Relaxed surfaces of TlBO3 (C2/c)

Miller indices refer to the conventional cell with roughly a = 11.3 Å, b = 6.5 Å, c = 9.5 Å, beta = 113.0°. A slab's termination, or an adsorbate's site, needn't be the most stable one. Unless it was free, the lattice is the bulk crystal's, which may come from another functional.

A (010) slab (24 B, 72 O and 24 Tl atoms), relaxed in r2SCAN+rVV10 with the first 44 atoms held:
120
Lattice="9.6427 0 0 4.1019 10.3833 0 0 0 26.8567" pbc="T T F"
O 9.283 5.192 11.075
B 7.232 0 11.335
O 3.932 4.086 11.43
O 4.991 6.297 11.43
Tl 0.376 0.899 11.762
Tl 5.847 2.596 11.81
Tl 3.076 7.787 11.81
Tl 8.547 9.484 11.762
Tl 11.318 4.293 11.858
Tl 7.248 6.091 11.858
O 7.762 1.105 12.191
O 10.804 9.278 12.191
B 4.462 5.192 12.286
O 2.411 0 12.545
O 4.37 1.285 12.806
O 2.002 2.291 12.843
O 6.921 8.092 12.843
O 4.553 9.098 12.806
O 5.608 4.645 12.996
O 3.316 5.738 12.996
B 2.948 1.235 13.184
B 5.976 9.149 13.184
B 7.769 1.235 13.673
B 10.797 9.149 13.673
O 10.429 4.645 13.86
O 8.137 5.738 13.86
O 6.824 2.291 14.013
O 11.742 8.092 14.013
O 9.192 1.285 14.051
O 9.374 9.098 14.051
O 7.232 0 14.312
B 9.283 5.192 14.571
O 2.94 1.105 14.666
O 5.983 9.278 14.666
Tl 1.025 2.596 15.047
Tl 6.496 4.293 14.998
Tl 2.427 6.091 14.998
Tl 7.898 7.787 15.047
Tl 5.197 0.899 15.095
Tl 13.369 9.484 15.095
O 8.753 4.086 15.427
O 9.813 6.297 15.427
B 2.411 0 15.522
O 4.462 5.192 15.781
O 7.232 0 6.851
B 7.724 1.16 7.439
O 10.542 5.002 7.411
O 8.024 5.381 7.411
B 10.842 9.223 7.439
O 9.057 1.176 7.739
O 9.509 9.207 7.739
O 6.763 2.092 7.753
O 11.803 8.291 7.753
O 2.833 1.159 8.135
B 9.283 5.192 8.129
O 6.09 9.224 8.135
Tl 5.001 0.947 8.62
Tl 1.121 2.513 8.581
Tl 6.629 4.22 8.57
Tl 11.937 6.164 8.57
Tl 7.803 7.87 8.581
Tl 3.922 9.436 8.62
B 2.411 0 8.965
O 9.1 3.96 8.993
O 9.466 6.423 8.993
O 4.462 5.192 9.24
O 4.905 2.954 9.587
O 2.511 3.891 9.603
O 6.413 6.492 9.603
O 4.018 7.43 9.587
O 1.237 0.467 9.735
O 7.686 9.917 9.735
B 3.925 3.982 9.929
B 4.998 6.401 9.929
B 8.842 3.912 10.46
B 9.724 6.472 10.46
O 6.099 0.557 10.601
O 12.467 9.826 10.601
O 7.381 3.853 10.702
O 11.185 6.53 10.702
O 9.729 2.902 10.963
O 8.837 7.482 10.963
O 4.908 2.902 15.893
O 4.015 7.482 15.893
O 2.56 3.853 16.155
O 6.363 6.53 16.155
O 1.277 0.557 16.256
O 7.646 9.826 16.256
B 4.02 3.912 16.397
B 4.903 6.472 16.397
B 8.747 3.982 16.928
B 9.819 6.401 16.928
O 6.058 0.467 17.121
O 12.507 9.917 17.121
O 9.727 2.954 17.269
O 7.332 3.891 17.254
O 11.234 6.492 17.254
O 8.839 7.43 17.269
O 9.283 5.192 17.617
B 7.232 0 17.892
O 4.279 3.96 17.864
O 4.644 6.423 17.864
Tl 9.823 0.947 18.236
Tl 8.743 9.436 18.236
Tl 5.942 2.513 18.275
Tl 1.808 4.22 18.287
Tl 7.116 6.164 18.287
Tl 12.624 7.87 18.275
O 7.655 1.159 18.722
B 4.462 5.192 18.727
O 10.911 9.224 18.722
O 4.235 1.176 19.117
O 1.941 2.092 19.103
O 6.982 8.291 19.103
O 4.688 9.207 19.117
B 2.903 1.16 19.418
O 5.721 5.002 19.446
O 3.203 5.381 19.446
B 6.021 9.223 19.418
O 2.411 0 20.006

A (31-1) slab (24 B, 72 O and 24 Tl atoms), relaxed in r2SCAN+rVV10 with the first 44 atoms held:
120
Lattice="9.75 0 0 -4.3903 10.303 0 0 0 26.8289" pbc="T T F"
O -0.506 6.868 11.06
B 1.812 1.776 11.319
O 6.311 2.326 11.44
O 5.431 4.612 11.435
Tl -3.93 9.482 11.739
Tl 4.586 0.842 11.816
Tl -1.028 2.625 11.802
Tl 3.108 4.408 11.787
Tl 1.652 7.776 11.802
Tl -2.516 6.07 11.864
O 2.264 0.637 12.168
O 1.383 2.924 12.164
B 5.883 3.473 12.284
O 3.811 8.685 12.543
O 8.601 0.681 12.848
O 3.324 6.385 12.77
O 1.844 9.975 12.817
O 5.69 7.299 12.877
O 4.676 3.007 12.989
O 7.068 3.955 12.982
B 4.271 7.412 13.177
B 3.255 9.911 13.175
B 2.291 0.522 13.653
B 1.275 3.022 13.651
O -1.522 6.478 13.846
O 0.87 7.426 13.84
O 3.702 0.459 14.012
O -0.144 3.134 13.952
O -3.055 9.753 13.981
O 2.223 4.048 14.059
O 1.735 1.749 14.286
B -0.337 6.96 14.545
O 4.163 7.51 14.665
O 3.283 9.796 14.661
Tl 3.894 2.657 15.027
Tl -1.688 4.363 14.965
Tl 2.438 6.026 15.042
Tl -3.176 7.809 15.027
Tl 0.96 9.592 15.013
Tl -0.274 0.951 15.09
O 0.115 5.821 15.393
O -0.765 8.108 15.389
B 3.734 8.657 15.51
O 6.052 3.566 15.769
O -0.4 3.537 7.33
O 0.654 7.712 7.336
B 0.899 3.227 7.535
B 2.008 0.692 7.597
O 3.352 0.913 7.587
O 1.096 1.815 7.558
O -1.696 6.74 7.618
O 2.01 3.994 7.725
O -3.081 9.859 7.719
O 3.281 9.675 8.064
B -0.417 7.238 8.194
O 4.108 7.37 8.172
Tl 1.064 9.574 8.387
Tl -1.717 4.597 8.55
Tl 2.364 6.143 8.515
Tl 3.722 2.742 8.629
Tl 6.409 7.778 8.587
Tl 9.181 0.753 8.685
O 0.164 6.009 8.929
B 3.662 8.527 8.963
O -0.716 8.34 9.121
O 5.82 3.379 9.261
O 6.376 5.649 9.546
O 5.533 1.059 9.585
O 7.829 2.189 9.624
O 3.982 4.789 9.569
O 2.445 8.163 9.726
O 4.86 8.974 9.726
B 6.412 2.175 9.934
B 5.389 4.648 9.932
B 0.123 5.713 10.417
O 0.63 1.298 10.583
O 3.008 2.243 10.622
B -0.957 8.211 10.554
O -0.804 4.579 10.652
O 1.507 5.623 10.814
O -2.426 8.185 10.756
O -0.126 9.106 11.277
O 5.672 1.328 15.552
O 4.039 4.81 16.015
O 7.972 2.249 16.073
O 6.35 5.854 16.177
O 2.538 8.19 16.207
O 4.916 9.136 16.246
B 6.504 2.223 16.275
B 5.424 4.72 16.412
B 0.157 5.785 16.897
B -0.866 8.259 16.895
O 0.686 1.459 17.103
O 3.101 2.271 17.103
O -2.283 8.244 17.204
O 0.013 9.374 17.244
O -0.83 4.785 17.283
O 1.564 5.644 17.259
O -0.274 7.055 17.568
O 6.262 2.094 17.708
B 1.884 1.906 17.866
O 5.382 4.424 17.9
Tl -3.635 9.681 18.143
Tl -0.863 2.655 18.242
Tl 1.824 7.692 18.199
Tl 3.182 4.29 18.314
Tl -2.487 5.836 18.279
Tl 4.482 0.86 18.442
B 5.963 3.195 18.635
O 1.438 3.063 18.657
O 2.265 0.759 18.765
O 8.627 0.575 19.11
O 3.536 6.439 19.104
O 7.242 3.693 19.211
O 2.194 9.52 19.242
B 3.539 9.742 19.232
B 4.647 7.206 19.294
O 4.45 8.619 19.271
O 4.893 2.721 19.493
O 5.946 6.897 19.499

A (001) slab (24 B, 72 O and 24 Tl atoms), relaxed in r2SCAN+rVV10 with the first 66 atoms held:
120
Lattice="6.4524 0 0 -0.0407 11.1993 0 0 0 32.375" pbc="T T F"
Tl 4.591 0.735 11.684
Tl 1.371 2.666 11.703
Tl 4.605 4.596 11.723
Tl 1.344 6.335 11.684
Tl 4.577 8.265 11.703
Tl 1.358 10.195 11.723
O 3.394 2.688 12.595
O 0.148 8.288 12.595
O 0.393 0.727 12.679
O 0.331 4.609 12.724
O 3.599 6.327 12.679
O 3.537 10.209 12.724
B 6.414 1.298 13.945
O 4.927 1.426 13.859
B 4.077 2.646 13.9
O 4.921 3.874 13.945
B 3.167 6.898 13.945
O 1.68 7.026 13.859
B 0.83 8.246 13.9
O 1.674 9.474 13.945
O 0.59 2.652 14.032
B 6.405 3.996 13.991
O 3.796 8.252 14.032
B 3.159 9.596 13.991
O 0.243 0.64 15.212
O 3.357 2.622 15.167
O 3.449 6.24 15.212
O 0.11 8.222 15.167
O 0.256 4.609 15.296
O 3.462 10.209 15.296
Tl 4.527 0.754 16.188
Tl 1.356 2.601 16.207
Tl 4.451 4.507 16.168
Tl 1.281 6.354 16.188
Tl 4.562 8.201 16.207
Tl 1.205 10.107 16.168
O 5.552 2.499 17.079
O 2.305 8.099 17.079
O 2.359 0.868 17.163
O 2.451 4.486 17.208
O 5.565 6.468 17.163
O 5.657 10.085 17.208
O 5.218 4.456 18.343
O 1.971 10.055 18.343
B 2.64 0.21 18.43
B 5.855 3.112 18.384
O 0.887 3.234 18.43
B 5.846 5.81 18.43
B 2.608 8.712 18.384
O 4.093 8.834 18.43
O 4.127 0.083 18.516
B 1.731 4.462 18.475
O 0.881 5.682 18.516
B 4.936 10.061 18.475
O 2.209 0.781 19.696
O 5.476 2.499 19.651
O 5.414 6.381 19.696
O 2.23 8.098 19.651
O 2.413 4.42 19.78
O 5.619 10.02 19.78
Tl 4.464 0.773 20.691
Tl 1.203 2.512 20.652
Tl 4.436 4.443 20.672
Tl 1.217 6.373 20.691
Tl 4.409 8.112 20.652
Tl 1.19 10.042 20.672
O 2.498 0.662 8.011
O 5.699 10.324 8.014
Tl 3.905 5.84 8.117
O 5.673 6.737 8.08
O 2.396 4.526 8.246
Tl 0.334 1.056 8.266
Tl 3.549 9.991 8.336
O 6.201 3.013 8.5
O 2.966 7.969 8.502
O 1.208 9.39 9.014
O 4.43 1.588 9.054
B 3.055 1.3 9.244
B 6.29 9.732 9.262
B 5.159 2.783 9.443
B 5.991 7.127 9.422
B 1.884 8.185 9.445
B 2.73 3.88 9.483
O 2.269 2.468 9.606
O 4.257 3.921 9.614
O 1.002 7.051 9.598
O 5.523 8.581 9.688
O 2.965 0.243 10.331
O 6.236 10.796 10.309
O 5.378 6.418 10.561
O 2.285 4.532 10.738
O 5.714 2.56 10.888
O 2.465 8.409 10.864
O 0.094 4.548 21.487
O 3.302 9.899 21.511
O 3.522 2.576 21.637
O 0.43 0.69 21.815
O 2.842 6.865 22.044
O 5.984 7.511 22.066
O 0.244 9.726 22.687
O 4.805 0.057 22.777
O 1.551 3.187 22.761
O 3.539 4.64 22.769
B 3.078 3.228 22.892
B 0.649 4.325 22.932
B 3.883 10.122 22.93
B 6.228 11.18 22.953
B 2.752 5.808 23.131
B 5.929 8.575 23.113
O 1.377 5.52 23.321
O 4.559 8.918 23.361
O 6.059 4.095 23.875
O 2.801 10.338 23.874
Tl 2.218 8.316 24.039
O 3.412 2.582 24.129
Tl 5.473 6.052 24.109
O 0.135 0.372 24.295
Tl 1.903 1.268 24.258
O 3.31 6.446 24.364
O 0.068 7.983 24.361

A (010) slab (36 B, 108 O and 36 Tl atoms), relaxed in r2SCAN+rVV10 with the first 60 atoms held:
180
Lattice="9.6427 0 0 4.1019 10.3833 0 0 0 33.3295" pbc="T T F"
B 7.769 1.235 13.673
B 10.797 9.149 13.673
O 10.429 4.645 13.86
O 8.137 5.738 13.86
O 6.824 2.291 14.013
O 11.742 8.092 14.013
O 9.192 1.285 14.051
O 9.374 9.098 14.051
O 7.232 0 14.312
B 9.283 5.192 14.571
O 2.94 1.105 14.666
O 5.983 9.278 14.666
Tl 1.025 2.596 15.047
Tl 6.496 4.293 14.998
Tl 2.427 6.091 14.998
Tl 7.898 7.787 15.047
Tl 5.197 0.899 15.095
Tl 13.369 9.484 15.095
O 8.753 4.086 15.427
O 9.813 6.297 15.427
B 2.411 0 15.522
O 4.462 5.192 15.781
O 2.502 3.907 16.042
O 6.421 6.477 16.042
O 4.87 2.901 16.08
O 4.053 7.483 16.08
O 1.265 0.546 16.233
O 7.659 9.837 16.233
B 3.925 3.957 16.42
B 4.999 6.426 16.42
B 8.746 3.957 16.909
B 9.82 6.426 16.909
O 6.086 0.546 17.097
O 12.48 9.837 17.097
O 9.691 2.901 17.25
O 8.875 7.483 17.25
O 7.323 3.907 17.288
O 11.243 6.477 17.288
O 9.283 5.192 17.548
B 7.232 0 17.807
O 3.932 4.086 17.902
O 4.991 6.297 17.902
Tl 0.376 0.899 18.235
Tl 8.547 9.484 18.235
Tl 5.847 2.596 18.283
Tl 11.318 4.293 18.331
Tl 7.248 6.091 18.331
Tl 3.076 7.787 18.283
O 7.762 1.105 18.663
O 10.804 9.278 18.663
B 4.462 5.192 18.758
O 2.411 0 19.018
O 4.37 1.285 19.278
O 2.002 2.291 19.316
O 6.921 8.092 19.316
O 4.553 9.098 19.278
O 5.608 4.645 19.469
O 3.316 5.738 19.469
B 2.948 1.235 19.657
B 5.976 9.149 19.657
O 7.232 0 6.716
B 7.73 1.134 7.349
B 10.836 9.25 7.349
O 10.546 5.046 7.423
O 8.02 5.337 7.423
O 9.053 1.131 7.71
O 6.788 2.072 7.665
O 11.778 8.311 7.665
O 9.513 9.252 7.71
O 2.786 1.171 8.142
B 9.283 5.192 8.144
O 6.137 9.212 8.142
Tl 5.005 0.929 8.543
Tl 6.627 4.171 8.524
Tl 11.939 6.212 8.524
Tl 3.918 9.455 8.543
Tl 1.138 2.511 8.645
Tl 7.785 7.872 8.645
B 2.411 0 8.982
O 9.156 3.956 9.009
O 9.41 6.428 9.009
O 4.462 5.192 9.176
O 4.904 2.952 9.353
O 4.019 7.431 9.353
O 1.222 0.426 9.748
O 2.545 3.881 9.737
O 6.378 6.502 9.737
O 7.702 9.958 9.748
B 3.994 3.968 9.875
B 4.929 6.415 9.875
B 8.857 3.904 10.48
B 9.709 6.479 10.48
O 6.115 0.574 10.573
O 12.451 9.809 10.573
O 7.398 3.813 10.658
O 11.167 6.57 10.658
O 9.737 2.88 10.988
O 8.829 7.503 10.988
O 9.283 5.192 11.107
B 7.232 0 11.301
O 4.253 4.006 11.346
O 4.671 6.377 11.346
Tl 0.377 0.849 11.782
Tl 5.924 2.562 11.765
Tl 12.642 7.821 11.765
Tl 8.546 9.535 11.782
Tl 1.706 4.261 11.866
Tl 7.217 6.122 11.866
O 7.762 1.097 12.187
B 4.462 5.192 12.224
O 10.804 9.286 12.187
O 2.411 0 12.545
O 4.391 1.273 12.809
O 4.532 9.11 12.809
O 2.045 2.294 12.86
O 6.878 8.09 12.86
O 5.684 4.901 12.963
O 3.239 5.483 12.963
B 2.959 1.239 13.191
B 5.964 9.144 13.191
B 7.78 1.239 20.139
B 10.786 9.144 20.139
O 10.505 4.901 20.366
O 8.061 5.483 20.366
O 9.212 1.273 20.52
O 6.866 2.294 20.47
O 11.7 8.09 20.47
O 9.354 9.11 20.52
O 7.232 0 20.784
O 2.941 1.097 21.142
B 9.283 5.192 21.106
O 5.982 9.286 21.142
Tl 5.199 0.849 21.547
Tl 6.528 4.261 21.463
Tl 12.038 6.122 21.463
Tl 13.367 9.535 21.547
Tl 1.103 2.562 21.564
Tl 7.82 7.821 21.564
B 2.411 0 22.029
O 9.074 4.006 21.983
O 9.492 6.377 21.983
O 4.462 5.192 22.222
O 4.916 2.88 22.342
O 4.007 7.503 22.342
O 2.577 3.813 22.672
O 6.346 6.57 22.672
O 1.293 0.574 22.756
B 4.036 3.904 22.85
B 4.888 6.479 22.85
O 7.63 9.809 22.756
B 8.815 3.968 23.454
B 9.75 6.415 23.454
O 6.043 0.426 23.581
O 7.366 3.881 23.593
O 11.2 6.502 23.593
O 12.523 9.958 23.581
O 9.726 2.952 23.976
O 8.84 7.431 23.976
O 9.283 5.192 24.153
B 7.232 0 24.348
O 4.335 3.956 24.32
O 4.588 6.428 24.32
Tl 5.96 2.511 24.684
Tl 12.606 7.872 24.684
Tl 9.827 0.929 24.786
Tl 1.806 4.171 24.805
Tl 7.117 6.212 24.805
Tl 8.739 9.455 24.786
O 7.607 1.171 25.187
B 4.462 5.192 25.186
O 10.959 9.212 25.187
O 4.232 1.131 25.62
O 4.691 9.252 25.62
O 1.967 2.072 25.665
O 6.956 8.311 25.665
O 5.724 5.046 25.906
O 3.199 5.337 25.906
B 2.908 1.134 25.981
B 6.015 9.25 25.981
O 2.411 0 26.614
